Relaxed structures: Mg2Cl3Br

Films of Mg2Cl3Br with (11-20) faces were cut to different thicknesses. Each has the bulk's composition, and bare surfaces. The in-plane lattice was held at the bulk's, and all atoms relaxed.

The (11-20) surface of Mg2Cl3Br (P-6m2), 4.3 Å film, relaxed in PBEsol:
12
Lattice="9.8256 0 0 0 7.4886 0 0 0 15.1617" pbc="T T F"
Br 4.913 6.021 5.81
Cl 0 6.05 5.862
Mg 2.36 6.411 6.608
Mg 7.466 6.411 6.608
Cl 2.368 1.282 6.655
Cl 7.457 1.282 6.655
Cl 2.368 5.027 8.507
Cl 7.457 5.027 8.507
Mg 2.36 2.667 8.554
Mg 7.466 2.667 8.554
Cl 0 2.306 9.3
Br 4.913 2.277 9.352

The (11-20) surface of Mg2Cl3Br (P-6m2), 6.5 Å film, relaxed in PBEsol:
18
Lattice="9.8256 0 0 0 7.4886 0 0 0 17.3234" pbc="T T F"
Br 4.913 5.928 5.814
Cl 0 5.868 5.933
Cl 2.288 1.213 6.582
Cl 7.537 1.213 6.582
Mg 2.361 6.389 6.569
Mg 7.464 6.389 6.569
Mg 2.345 2.383 8.662
Mg 7.481 2.383 8.662
Br 4.913 2.715 8.662
Cl 0 2.948 8.662
Cl 2.467 5.226 8.662
Cl 7.358 5.226 8.662
Cl 2.288 1.213 10.742
Cl 7.537 1.213 10.742
Mg 2.361 6.389 10.754
Mg 7.464 6.389 10.754
Cl 0 5.868 11.39
Br 4.913 5.928 11.51

The (11-20) surface of Mg2Cl3Br (P-6m2), 8.6 Å film, relaxed in PBEsol:
24
Lattice="9.8256 0 0 0 7.4886 0 0 0 19.4852" pbc="T T F"
Br 4.913 6.195 5.833
Cl 0 5.696 5.986
Mg 2.318 6.384 6.637
Mg 7.508 6.384 6.637
Cl 1.88 1.172 6.789
Cl 7.946 1.172 6.789
Br 4.913 2.29 8.257
Cl 2.66 5.06 8.611
Cl 7.165 5.06 8.611
Mg 2.332 2.518 8.7
Mg 7.494 2.518 8.7
Cl 0 2.978 9.269
Cl 0 6.722 10.216
Mg 2.332 6.262 10.785
Mg 7.494 6.262 10.785
Cl 2.66 1.316 10.874
Cl 7.165 1.316 10.874
Br 4.913 6.034 11.228
Cl 1.88 4.916 12.696
Cl 7.946 4.916 12.696
Mg 2.318 2.64 12.849
Mg 7.508 2.64 12.849
Cl 0 1.952 13.499
Br 4.913 2.451 13.652

The (11-20) surface of Mg2Cl3Br (P-6m2), 10.8 Å film, relaxed in PBEsol:
30
Lattice="9.8256 0 0 0 7.4886 0 0 0 21.6469" pbc="T T F"
Cl 0 5.747 5.865
Br 4.913 6.015 5.92
Mg 2.318 6.331 6.606
Mg 7.507 6.331 6.606
Cl 2.086 1.145 6.687
Cl 7.739 1.145 6.687
Br 4.913 2.712 8.219
Mg 2.366 2.48 8.653
Mg 7.459 2.48 8.653
Cl 2.262 5.095 8.662
Cl 7.564 5.095 8.662
Cl 0 2.621 9.079
Cl 2.794 1.311 10.823
Cl 7.032 1.311 10.823
Br 4.913 5.884 10.823
Mg 2.378 6.355 10.823
Mg 7.447 6.355 10.823
Cl 0 6.702 10.823
Cl 0 2.621 12.568
Mg 2.366 2.48 12.994
Mg 7.459 2.48 12.994
Cl 2.262 5.095 12.985
Cl 7.564 5.095 12.985
Br 4.913 2.712 13.428
Cl 2.086 1.145 14.96
Cl 7.739 1.145 14.96
Mg 2.318 6.331 15.041
Mg 7.507 6.331 15.041
Br 4.913 6.015 15.727
Cl 0 5.747 15.782
